Relaxed structures: Fm-3m CdF2(110) on R-3 Y6WO12(10-11)

4 cells of CdF2(110) on 2 of Y6WO12(10-11), with [1-12] along [1-10-1]; the film is strained by +2.3% and −2.7% in the plane and +0.4% along its normal. The learned potential PET-MAD placed the film on the substrate, for up to three pairs of terminations. DFT then relaxed up to 6 Å on each side of the interface, with the rest of the substrate held and the rest of the film rigid, and the same atoms of each slab alone.

The interface (40 Cd, 80 F, 72 O, 6 W and 36 Y atoms), relaxed in r2SCAN+rVV10:
234
Lattice="6.4185 0 0 -1.9337 12.6905 0 0 0 50.4" pbc="T T F"
O 5.461 5.698 6.63
O 4.495 12.043 6.63
O 3.87 2.606 6.907
O 2.904 8.952 6.907
Y 4.643 0.213 7.008
Y 3.676 6.558 7.008
O 2.247 1.038 8.041
O 2.632 4.826 8.03
O 1.28 7.383 8.041
O 1.666 11.171 8.03
W 2.546 2.84 8.104
W 1.58 9.185 8.104
O 0.691 3.163 8.241
O -0.276 9.508 8.241
Y 0.167 5.489 8.452
Y -0.8 11.834 8.452
O 5.541 0.441 8.892
O 4.575 6.786 8.892
O 3.304 2.874 9.776
O 2.337 9.22 9.776
Y 5.649 2.377 9.879
Y 4.682 8.722 9.879
O 5.543 4.525 10.33
Y 3.497 5.376 10.279
O 4.576 10.87 10.33
Y 2.53 11.722 10.279
O 1.397 6.01 10.546
O 0.43 12.355 10.546
O 4.669 0.988 11.422
O 3.702 7.333 11.422
O 0.583 2.51 11.574
O -0.384 8.855 11.574
Y 2.553 1.578 11.689
Y 1.586 7.923 11.689
Y 0.579 4.65 12.152
Y -0.388 10.995 12.152
O 2.956 4.229 12.264
O 1.989 10.574 12.264
O 1.274 0.291 13.007
O 0.307 6.636 13.007
Y 5.769 1.464 13.216
Y 4.802 7.81 13.216
O 5.376 3.809 13.651
O 4.409 10.154 13.651
O 3.3 2.182 13.911
O 2.334 8.527 13.911
W 3.518 4.095 14.111
W 2.551 10.44 14.111
O 3.735 6.007 14.31
O 2.769 12.352 14.31
O 1.66 4.38 14.57
O 0.693 10.726 14.57
Y 2.234 0.38 15.005
Y 1.267 6.725 15.005
O 0.31 1.553 15.214
O -0.657 7.899 15.214
O 4.08 3.96 15.958
O 3.113 10.306 15.958
Y 0.039 3.539 16.07
Y -0.928 9.884 16.07
Y 5.477 0.178 16.541
Y 4.51 6.523 16.541
O 0.095 5.676 16.662
O -0.872 12.021 16.662
O 3.373 0.828 16.807
O 2.406 7.173 16.807
O 5.596 2.142 17.659
O 4.63 8.487 17.659
O 1.489 3.639 17.804
O 0.522 9.984 17.804
Y 3.493 2.792 17.925
Y 2.526 9.137 17.925
Y 1.546 5.776 18.396
Y 0.579 12.121 18.396
O 3.923 5.354 18.509
O 2.956 11.7 18.509
O 2.241 1.416 19.252
O 1.274 7.761 19.252
Y 0.322 2.571 19.471
Y -0.659 8.947 19.474
O -1.05 11.297 19.828
O -0.074 4.929 19.853
O 3.309 9.646 20.131
O 4.263 3.31 20.152
W 4.493 5.233 20.32
W 3.553 11.559 20.357
O 5.682 0.775 20.613
O 4.692 7.129 20.575
O 2.644 5.51 20.82
O 1.698 11.842 20.873
Y 3.225 1.505 21.272
Y 2.214 7.896 21.252
O 1.294 2.667 21.479
O 0.294 9.043 21.459
O 5.125 5.063 22.144
O 4.188 11.316 22.173
Y 1.027 4.675 22.279
Y 0.147 10.964 22.423
Y 0.055 1.335 22.874
O 1.054 6.826 22.887
Y -0.993 7.623 22.875
O 2.08 0.435 22.976
O 4.344 2 23.093
O 3.293 8.466 23.093
O 0.133 3.311 23.944
O 2.441 4.827 23.994
O -0.699 9.524 24.04
Y 4.516 4.205 24.074
Y 3.655 10.371 24.196
O 1.581 11.049 24.161
O 4.585 6.443 24.537
Y 3.614 0.521 24.604
Y 2.513 6.964 24.585
O 3.867 12.669 24.623
F 3.238 2.628 25.486
Cd 1.25 4.038 25.628
Cd 0.445 9.917 25.828
F 2.526 8.864 25.894
F 5.356 4.653 26.246
F 1.052 6.358 26.333
F 4.58 10.393 26.381
F 0.398 12.213 26.368
Cd -1.774 12.682 26.629
F 0.304 2.299 26.827
F 4.45 0.788 26.883
Cd 4.508 2.979 27.266
F 2.525 4.216 27.511
Cd -0.666 6.329 27.791
F -0.634 8.55 27.974
F 1.438 10.121 28.066
Cd 3.6 9.265 28.151
F 3.651 6.969 28.318
F 3.652 11.594 28.48
Cd 1.498 12.351 28.532
F 1.298 0.527 28.574
Cd 1.337 2.818 28.728
F -0.553 4.09 28.726
F 3.447 2.051 28.92
F 0.461 6.823 29.86
Cd 0.378 9.195 30.101
F 2.5 8.568 30.22
F 4.705 9.93 30.234
Cd 2.592 6.26 30.26
F 0.436 11.508 30.334
F 4.55 0.438 30.399
F 2.366 3.937 30.371
Cd -1.691 12.342 30.377
F 0.198 2.088 30.468
Cd 4.579 3.129 30.486
F 4.605 5.401 30.461
F 1.361 0.597 32.245
F 3.549 2.165 32.244
Cd 1.41 2.965 32.245
F 5.691 3.77 32.245
F 1.461 5.338 32.244
Cd -0.678 6.138 32.245
F 3.603 6.942 32.245
F -0.627 8.51 32.244
Cd 3.653 9.311 32.245
F 1.515 10.115 32.245
F 3.703 11.683 32.244
Cd 1.565 12.483 32.245
F 4.57 0.597 34.155
F 0.34 2.165 34.154
Cd 4.62 2.965 34.154
F 2.482 3.77 34.155
F 4.67 5.338 34.154
Cd 2.532 6.138 34.154
F 0.394 6.942 34.155
F 2.582 8.51 34.154
Cd 0.444 9.311 34.154
F 4.724 10.115 34.155
F 0.494 11.683 34.154
Cd -1.644 12.483 34.154
F 1.361 0.597 36.064
F 3.549 2.165 36.063
Cd 1.41 2.965 36.064
F 5.691 3.77 36.064
F 1.461 5.338 36.063
Cd -0.678 6.138 36.064
F 3.603 6.942 36.064
F -0.627 8.51 36.063
Cd 3.653 9.311 36.064
F 1.515 10.115 36.064
F 3.703 11.683 36.063
Cd 1.565 12.483 36.064
F 4.57 0.597 37.974
F 0.34 2.165 37.973
Cd 4.62 2.965 37.973
F 2.482 3.77 37.974
F 4.67 5.338 37.973
Cd 2.532 6.138 37.973
F 0.394 6.942 37.974
F 2.582 8.51 37.973
Cd 0.444 9.311 37.973
F 4.724 10.115 37.974
F 0.494 11.683 37.973
Cd -1.644 12.483 37.973
Cd 1.409 2.966 39.845
Cd -0.679 6.139 39.845
Cd 3.651 9.311 39.845
Cd 1.563 12.484 39.845
F 1.36 0.595 39.879
F 3.546 2.169 39.88
F 5.69 3.767 39.879
F 1.458 5.341 39.88
F 3.602 6.94 39.879
F -0.63 8.514 39.88
F 1.514 10.113 39.879
F 3.701 11.686 39.88
F 4.584 0.62 41.73
F 0.325 2.139 41.734
F 2.496 3.793 41.73
F 4.655 5.312 41.734
F 0.408 6.965 41.73
F 2.567 8.485 41.734
F 4.738 10.138 41.73
F 0.479 11.657 41.734
Cd 4.619 2.965 41.864
Cd 2.53 6.138 41.864
Cd 0.443 9.31 41.864
Cd -1.646 12.483 41.864
Cd 1.413 2.965 43.523
Cd -0.676 6.138 43.523
Cd 3.655 9.31 43.523
Cd 1.567 12.483 43.523
F 1.429 0.618 43.715
F 3.485 2.139 43.719
F 5.76 3.791 43.715
F 1.397 5.311 43.719
F 3.672 6.964 43.715
F -0.691 8.484 43.719
F 1.584 10.136 43.715
F 3.639 11.657 43.719

The strained slab of Fm-3m CdF2(110) alone (40 Cd and 80 F atoms), relaxed in r2SCAN+rVV10:
120
Lattice="6.4185 0 0 -1.9337 12.6905 0 0 0 30.24" pbc="T T F"
F 4.673 0.636 6.525
F 0.309 2.153 6.525
F 2.584 3.808 6.526
F 4.638 5.325 6.524
F 0.497 6.982 6.523
F 2.552 8.498 6.524
F 4.828 10.155 6.524
F 0.463 11.672 6.524
Cd 4.656 2.981 6.707
Cd 2.568 6.154 6.704
Cd 0.48 9.327 6.704
Cd -1.608 12.499 6.706
Cd 1.446 2.981 8.381
Cd -0.641 6.154 8.378
Cd 3.689 9.326 8.378
Cd 1.601 12.499 8.38
F 1.409 0.633 8.492
F 3.573 2.157 8.493
F 5.739 3.807 8.492
F 1.486 5.329 8.491
F 3.651 6.978 8.491
F -0.602 8.502 8.491
F 1.563 10.151 8.492
F 3.728 11.675 8.491
F 4.604 0.609 10.348
F 0.376 2.181 10.35
F 2.516 3.781 10.348
F 4.708 5.356 10.347
F 0.427 6.952 10.347
F 2.62 8.528 10.347
F 4.758 10.125 10.347
F 0.531 11.699 10.349
Cd 4.656 2.982 10.386
Cd 2.568 6.155 10.385
Cd 0.48 9.326 10.385
Cd -1.608 12.499 10.385
F 1.397 0.613 12.259
F 3.585 2.18 12.258
Cd 1.446 2.981 12.258
F 5.727 3.785 12.259
F 1.497 5.353 12.258
Cd -0.642 6.153 12.258
F 3.639 6.958 12.259
F -0.591 8.526 12.258
Cd 3.689 9.326 12.258
F 1.551 10.131 12.259
F 3.739 11.698 12.258
Cd 1.601 12.499 12.258
F 4.606 0.613 14.168
F 0.376 2.18 14.167
Cd 4.656 2.981 14.168
F 2.518 3.785 14.168
F 4.706 5.353 14.167
Cd 2.568 6.153 14.168
F 0.43 6.958 14.168
F 2.618 8.526 14.167
Cd 0.48 9.326 14.168
F 4.761 10.131 14.168
F 0.53 11.698 14.167
Cd -1.608 12.499 14.168
F 1.397 0.613 16.078
F 3.585 2.18 16.077
Cd 1.446 2.981 16.077
F 5.727 3.785 16.078
F 1.497 5.353 16.077
Cd -0.642 6.153 16.077
F 3.639 6.958 16.078
F -0.591 8.526 16.077
Cd 3.689 9.326 16.077
F 1.551 10.131 16.078
F 3.739 11.698 16.077
Cd 1.601 12.499 16.077
F 4.606 0.613 17.987
F 0.376 2.18 17.986
Cd 4.656 2.981 17.987
F 2.518 3.785 17.987
F 4.706 5.353 17.986
Cd 2.568 6.153 17.987
F 0.43 6.958 17.987
F 2.618 8.526 17.986
Cd 0.48 9.326 17.987
F 4.761 10.131 17.987
F 0.53 11.698 17.986
Cd -1.608 12.499 17.987
F 1.396 0.61 19.893
F 3.582 2.184 19.894
Cd 1.445 2.982 19.858
F 5.726 3.783 19.893
F 1.494 5.357 19.894
Cd -0.643 6.154 19.858
F 3.638 6.956 19.893
F -0.594 8.529 19.894
Cd 3.687 9.327 19.858
F 1.55 10.128 19.893
F 3.737 11.702 19.894
Cd 1.599 12.5 19.858
F 4.62 0.636 21.744
F 0.361 2.155 21.748
F 2.532 3.808 21.744
F 4.691 5.327 21.748
F 0.444 6.981 21.744
F 2.603 8.5 21.748
F 4.774 10.154 21.744
F 0.515 11.673 21.748
Cd 4.655 2.981 21.878
Cd 2.567 6.153 21.878
Cd 0.478 9.326 21.878
Cd -1.61 12.498 21.878
Cd 1.448 2.981 23.537
Cd -0.639 6.153 23.537
Cd 3.691 9.326 23.537
Cd 1.603 12.498 23.537
F 1.465 0.634 23.728
F 3.521 2.154 23.732
F 5.796 3.807 23.728
F 1.433 5.327 23.732
F 3.708 6.979 23.728
F -0.655 8.499 23.732
F 1.62 10.152 23.728
F 3.675 11.672 23.732

The interface (40 Cd, 80 F, 72 O, 6 W and 36 Y atoms), relaxed in r2SCAN+rVV10:
234
Lattice="6.4185 0 0 -1.9337 12.6905 0 0 0 50.4" pbc="T T F"
O 3.315 2.957 6.881
O 2.348 9.302 6.881
Y 5.414 2.535 7.006
Y 4.447 8.88 7.006
O 5.459 4.581 7.458
Y 3.364 5.119 7.506
O 4.492 10.927 7.458
Y 2.397 11.464 7.506
O 1.437 6.046 7.592
O 0.47 12.392 7.592
O 4.743 0.945 8.334
O 3.776 7.29 8.334
Y 2.533 1.624 8.587
O 0.517 2.553 8.581
Y 1.567 7.969 8.587
O -0.449 8.898 8.581
Y 0.474 4.734 9.113
Y -0.493 11.079 9.113
O 2.845 4.269 9.402
O 1.878 10.614 9.402
O 1.267 0.323 10.071
O 0.3 6.669 10.071
Y 5.773 1.453 10.274
Y 4.806 7.798 10.274
O 5.351 3.812 10.7
O 4.385 10.157 10.7
O 3.323 2.181 10.941
O 2.356 8.526 10.941
W 3.497 4.072 11.212
W 2.53 10.417 11.212
O 3.741 6.007 11.38
O 2.774 12.352 11.38
O 1.683 4.374 11.734
O 0.716 10.72 11.734
Y 2.234 0.38 12.074
Y 1.267 6.725 12.074
O 0.31 1.553 12.283
O -0.657 7.899 12.283
O 4.08 3.96 13.027
O 3.113 10.306 13.027
Y 0.039 3.539 13.139
Y -0.928 9.884 13.139
Y 5.477 0.178 13.61
Y 4.51 6.523 13.61
O 0.095 5.676 13.731
O -0.872 12.021 13.731
O 3.373 0.828 13.877
O 2.406 7.173 13.877
O 5.596 2.142 14.728
O 4.63 8.487 14.728
O 1.489 3.639 14.873
O 0.522 9.984 14.873
Y 3.493 2.792 14.995
Y 2.526 9.137 14.995
Y 1.546 5.776 15.466
Y 0.579 12.121 15.466
O 3.923 5.354 15.578
O 2.956 11.7 15.578
O 2.241 1.416 16.321
O 1.274 7.761 16.321
Y 0.317 2.59 16.53
Y -0.649 8.935 16.53
O -0.076 4.934 16.965
O -1.043 11.28 16.965
O 4.267 3.307 17.225
O 3.3 9.653 17.225
W 4.485 5.22 17.424
W 3.518 11.565 17.424
O 5.669 0.787 17.624
O 4.702 7.132 17.624
O 2.627 5.505 17.884
O 1.66 11.851 17.884
Y 3.2 1.505 18.319
Y 2.234 7.85 18.319
O 1.277 2.679 18.528
O 0.31 9.024 18.528
O 5.047 5.086 19.271
O 4.08 11.431 19.271
Y 1.006 4.664 19.383
Y 0.039 11.01 19.383
Y -0.003 1.336 19.806
Y -0.933 7.687 19.818
O 1.054 6.795 19.949
O 1.981 0.468 19.957
O 3.369 8.286 20.117
O 4.282 1.987 20.165
O 0.163 3.259 21.019
O -0.805 9.606 21.01
O 1.452 11.143 21.146
O 2.454 4.736 21.152
Y 3.458 10.232 21.221
Y 4.457 3.879 21.29
O 5.732 0.039 21.582
O 4.896 6.452 21.698
Y 2.468 6.888 21.689
Y 3.346 0.602 21.777
O 2.205 8.878 22.576
O 3.291 2.626 22.806
Y 1.261 3.727 22.89
Y 0.309 10.175 22.875
O 0.817 6.094 23.069
O -0.27 12.414 23.099
W 4.267 12.659 23.345
O 4.279 10.679 23.392
O 5.327 4.482 23.53
W 5.415 6.407 23.46
O 0.058 1.78 23.647
O 2.464 12.651 23.781
O 3.604 6.611 23.922
O -0.789 8.245 23.869
Y 3.206 8.814 24.506
Y 4.209 3.053 24.847
O 1.43 10.048 24.919
O 1.982 3.503 25.024
F 4.373 12.552 25.436
F -0.404 6.293 25.509
Cd 1.469 1.475 25.749
Cd -0.094 8.924 25.937
Cd 2.337 11.758 25.988
F 3.74 1.313 26.117
F 1.935 7.669 26.141
F 5.996 2.713 26.216
F 3.852 4.804 26.217
Cd 1.377 5.128 26.257
F 4.232 9.684 26.265
F 0.146 12.013 26.308
F 1.599 1.377 28.099
F -0.1 4.556 28.111
F -0.086 9.178 28.127
F 1.956 10.755 28.087
F 1.992 6.039 28.189
F 4.177 7.559 28.238
F 3.946 12.464 28.153
Cd 5.907 2.097 28.329
Cd 4.167 5.276 28.303
Cd 2.126 8.419 28.261
Cd -0.354 11.61 28.303
F 3.93 3.002 28.354
Cd 2.956 11.602 30.047
Cd 2.796 2.112 30.062
F 0.671 2.902 30.126
Cd 0.821 5.261 30.095
F 0.897 7.637 30.075
Cd -1.255 8.405 30.079
F 3.014 9.268 30.133
F -1.297 10.758 30.097
F 0.802 12.418 30.061
F 4.914 1.229 30.179
F 2.91 4.495 30.165
F 5.138 6.067 30.174
F 1.78 1.278 32.008
Cd 6.059 2.078 32.008
F 3.922 2.882 32.009
F -0.309 4.45 32.008
Cd 3.971 5.25 32.008
F 1.834 6.055 32.009
F 4.022 7.623 32.008
Cd 1.883 8.423 32.008
F -0.254 9.228 32.009
F 1.934 10.795 32.008
Cd -0.205 11.596 32.008
F 4.076 12.4 32.009
F 4.989 1.278 33.917
Cd 2.85 2.078 33.918
F 0.713 2.882 33.918
F 2.901 4.45 33.917
Cd 0.762 5.25 33.918
F 5.043 6.055 33.918
F 0.813 7.623 33.917
Cd 5.093 8.423 33.918
F 2.955 9.228 33.918
F -1.275 10.795 33.917
Cd 3.005 11.596 33.918
F 0.867 12.4 33.918
F 1.78 1.278 35.827
Cd 6.059 2.078 35.828
F 3.922 2.882 35.828
F -0.309 4.45 35.827
Cd 3.971 5.25 35.828
F 1.834 6.055 35.828
F 4.022 7.623 35.827
Cd 1.883 8.423 35.828
F -0.254 9.228 35.828
F 1.934 10.795 35.827
Cd -0.205 11.596 35.828
F 4.076 12.4 35.828
F 4.989 1.278 37.737
Cd 2.85 2.078 37.737
F 0.713 2.882 37.738
F 2.901 4.45 37.737
Cd 0.762 5.25 37.737
F 5.043 6.055 37.738
F 0.813 7.623 37.737
Cd 5.093 8.423 37.737
F 2.955 9.228 37.738
F -1.275 10.795 37.737
Cd 3.005 11.596 37.737
F 0.867 12.4 37.738
F 1.777 1.281 39.644
Cd 6.058 2.079 39.609
F 3.921 2.88 39.643
F -0.311 4.454 39.644
Cd 3.97 5.251 39.609
F 1.833 6.053 39.643
F 4.019 7.626 39.644
Cd 1.882 8.424 39.609
F -0.255 9.225 39.643
F 1.931 10.799 39.644
Cd -0.206 11.597 39.609
F 4.075 12.398 39.643
F 4.974 1.252 41.498
F 0.726 2.905 41.494
F 2.886 4.425 41.498
F 5.057 6.078 41.494
F 0.798 7.597 41.498
F 2.969 9.251 41.494
F -1.29 10.77 41.498
F 0.881 12.423 41.494
Cd 2.849 2.078 41.628
Cd 0.761 5.25 41.628
Cd 5.092 8.423 41.628
Cd 3.003 11.596 41.628
Cd 6.062 2.078 43.287
Cd 3.973 5.25 43.287
Cd 1.885 8.423 43.287
Cd -0.203 11.596 43.287
F 1.715 1.251 43.483
F 3.99 2.904 43.479
F -0.373 4.424 43.483
F 1.902 6.076 43.479
F 3.958 7.596 43.483
F -0.186 9.249 43.479
F 1.87 10.769 43.483
F 4.145 12.421 43.479

The interface (40 Cd, 80 F, 72 O, 6 W and 36 Y atoms), relaxed in r2SCAN+rVV10:
234
Lattice="6.4185 0 0 -1.9337 12.6905 0 0 0 50.4" pbc="T T F"
O 4.346 0.908 6.735
O 3.379 7.253 6.735
O 0.567 2.704 6.85
O -0.4 9.049 6.85
Y 2.611 1.9 7.12
Y 1.644 8.245 7.12
O 3.005 4.144 7.598
O 2.038 10.489 7.598
Y 0.796 4.567 7.768
Y -0.17 10.912 7.768
O 1.367 0.31 8.045
O 0.4 6.656 8.045
Y 5.761 1.414 8.192
Y 4.794 7.759 8.192
O 5.439 3.817 8.961
O 4.472 10.162 8.961
O 3.285 2.219 9.283
O 2.318 8.564 9.283
W 3.622 4.142 9.388
W 2.655 10.488 9.388
O 3.789 6.002 9.564
O 2.822 12.347 9.564
O 1.663 4.468 9.834
O 0.696 10.813 9.834
Y 2.201 0.444 10.267
Y 1.234 6.79 10.267
O 0.281 1.538 10.359
O -0.686 7.883 10.359
O 4.097 3.985 11.245
O 3.13 10.331 11.245
Y 0.053 3.515 11.298
Y -0.914 9.86 11.298
Y 5.477 0.178 11.775
Y 4.51 6.523 11.775
O 0.095 5.676 11.897
O -0.872 12.021 11.897
O 3.373 0.828 12.042
O 2.406 7.173 12.042
O 5.596 2.142 12.893
O 4.63 8.487 12.893
O 1.489 3.639 13.039
O 0.522 9.984 13.039
Y 3.493 2.792 13.16
Y 2.526 9.137 13.16
Y 1.546 5.776 13.631
Y 0.579 12.121 13.631
O 3.923 5.354 13.743
O 2.956 11.7 13.743
O 2.241 1.416 14.487
O 1.274 7.761 14.487
Y 0.317 2.59 14.696
Y -0.649 8.935 14.696
O -0.076 4.934 15.13
O -1.043 11.28 15.13
O 4.267 3.307 15.391
O 3.3 9.653 15.391
W 4.485 5.22 15.59
W 3.518 11.565 15.59
O 5.669 0.787 15.79
O 4.702 7.132 15.79
O 2.627 5.505 16.05
O 1.66 11.851 16.05
Y 3.2 1.505 16.484
Y 2.234 7.85 16.484
O 1.277 2.679 16.694
O 0.31 9.024 16.694
O 5.047 5.086 17.437
O 4.08 11.431 17.437
Y 1.006 4.664 17.549
Y 0.039 11.01 17.549
Y 0.025 1.303 18.02
Y -0.942 7.648 18.02
O 2.029 0.456 18.141
O 1.062 6.801 18.141
O 4.34 1.953 18.287
O 3.373 8.298 18.287
O 0.145 3.267 19.138
O -0.822 9.612 19.138
O 2.432 4.758 19.284
O 1.491 11.093 19.318
Y 4.45 3.937 19.399
Y 3.5 10.254 19.426
Y 3.471 0.567 19.864
O 4.828 6.372 19.907
Y 2.519 6.902 19.868
O 5.862 0.157 19.992
O 3.188 2.534 20.769
O 2.299 8.89 20.83
Y 1.256 3.698 20.913
Y 0.356 9.979 20.982
O 0.872 6.049 21.345
O -0.109 12.381 21.379
O 5.208 4.41 21.561
O 4.207 10.83 21.705
W 5.387 6.358 21.79
O -0.859 8.203 21.764
W 6.353 0.027 21.852
O 0.113 1.965 22.027
O 4.491 0.311 22.249
O 3.537 6.612 22.234
Y 4.166 2.749 22.745
Y 3.368 8.988 22.829
O 2.158 3.821 22.953
O 1.181 10.127 23.105
Y 1.769 5.921 23.483
Y 0.844 12.26 23.496
O -0.493 6.131 23.583
O 0.542 0.036 23.66
Y 0.892 2.42 24.23
O 2.933 1.563 24.266
O 2.164 7.844 24.363
O 4.771 9.279 24.542
O 5.278 3.235 24.68
Y 0.505 9.224 25.055
F 1.505 4.624 25.276
F 1.705 11.377 25.362
Cd -0.555 5.093 25.733
Cd 3.942 7.789 25.838
Cd 3.681 2.346 26.093
F 3.786 5.596 26.224
F -0.15 7.329 26.189
F 1.251 2.319 26.407
F -0.642 10.908 26.395
F 5.271 0.833 26.478
Cd 3.6 11.282 26.471
F 2.29 9.181 26.605
F -0.368 4.435 27.969
Cd -0.054 1.892 28.19
F 4.018 2.88 28.16
F 4.047 7.557 28.178
F 2.186 10.975 28.302
F 2.088 1.018 28.409
Cd 3.953 5.177 28.427
F 1.872 5.948 28.396
F -0.062 9.174 28.445
F 4.395 12.232 28.413
Cd 1.87 8.174 28.505
Cd 0.054 11.46 28.468
F 5.142 1.23 30.138
F 0.79 2.819 30.102
Cd 2.989 1.955 30.195
Cd 0.803 5.097 30.17
F 5.095 5.939 30.199
Cd -1.265 8.33 30.19
F 3.008 9.101 30.211
Cd 3.154 11.529 30.247
F 2.978 4.28 30.264
F 0.819 7.431 30.341
F -1.184 10.641 30.306
F 1.037 12.288 30.369
F 1.88 1.161 32.132
Cd -0.259 1.962 32.132
F 4.022 2.766 32.133
F -0.208 4.334 32.132
Cd 4.072 5.134 32.132
F 1.934 5.939 32.133
F 4.122 7.507 32.132
Cd 1.984 8.307 32.132
F -0.154 9.112 32.133
F 2.034 10.679 32.132
Cd -0.104 11.48 32.132
F 4.177 12.284 32.133
F 5.089 1.161 34.041
Cd 2.95 1.962 34.042
F 0.813 2.766 34.042
F 3.001 4.334 34.041
Cd 0.863 5.134 34.042
F 5.143 5.939 34.042
F 0.913 7.507 34.041
Cd -1.225 8.307 34.042
F 3.055 9.112 34.042
F -1.175 10.679 34.041
Cd 3.105 11.48 34.042
F 0.967 12.284 34.042
F 1.88 1.161 35.951
Cd -0.259 1.962 35.951
F 4.022 2.766 35.952
F -0.208 4.334 35.951
Cd 4.072 5.134 35.951
F 1.934 5.939 35.952
F 4.122 7.507 35.951
Cd 1.984 8.307 35.951
F -0.154 9.112 35.952
F 2.034 10.679 35.951
Cd -0.104 11.48 35.951
F 4.177 12.284 35.952
F 5.089 1.161 37.861
Cd 2.95 1.962 37.861
F 0.813 2.766 37.861
F 3.001 4.334 37.861
Cd 0.863 5.134 37.861
F 5.143 5.939 37.861
F 0.913 7.507 37.861
Cd -1.225 8.307 37.861
F 3.055 9.112 37.861
F -1.175 10.679 37.861
Cd 3.105 11.48 37.861
F 0.967 12.284 37.861
Cd -0.26 1.963 39.733
Cd 4.07 5.135 39.733
Cd 1.982 8.308 39.733
Cd -0.106 11.481 39.733
F 1.877 1.165 39.768
F 4.021 2.764 39.767
F -0.211 4.338 39.768
F 1.933 5.937 39.767
F 4.119 7.51 39.768
F -0.155 9.109 39.767
F 2.031 10.683 39.768
F 4.175 12.282 39.767
F 5.074 1.136 41.622
F 0.827 2.789 41.618
F 2.986 4.309 41.622
F 5.157 5.962 41.618
F 0.898 7.481 41.622
F 3.069 9.135 41.618
F -1.19 10.654 41.622
F 0.981 12.307 41.618
Cd 2.949 1.962 41.752
Cd 0.861 5.134 41.752
Cd -1.227 8.307 41.752
Cd 3.104 11.48 41.752
Cd -0.257 1.962 43.411
Cd 4.074 5.134 43.411
Cd 1.986 8.307 43.411
Cd -0.102 11.48 43.411
F 1.816 1.135 43.606
F 4.091 2.788 43.603
F -0.273 4.308 43.606
F 2.003 5.96 43.603
F 4.058 7.481 43.606
F -0.085 9.133 43.603
F 1.97 10.653 43.606
F 4.245 12.306 43.603
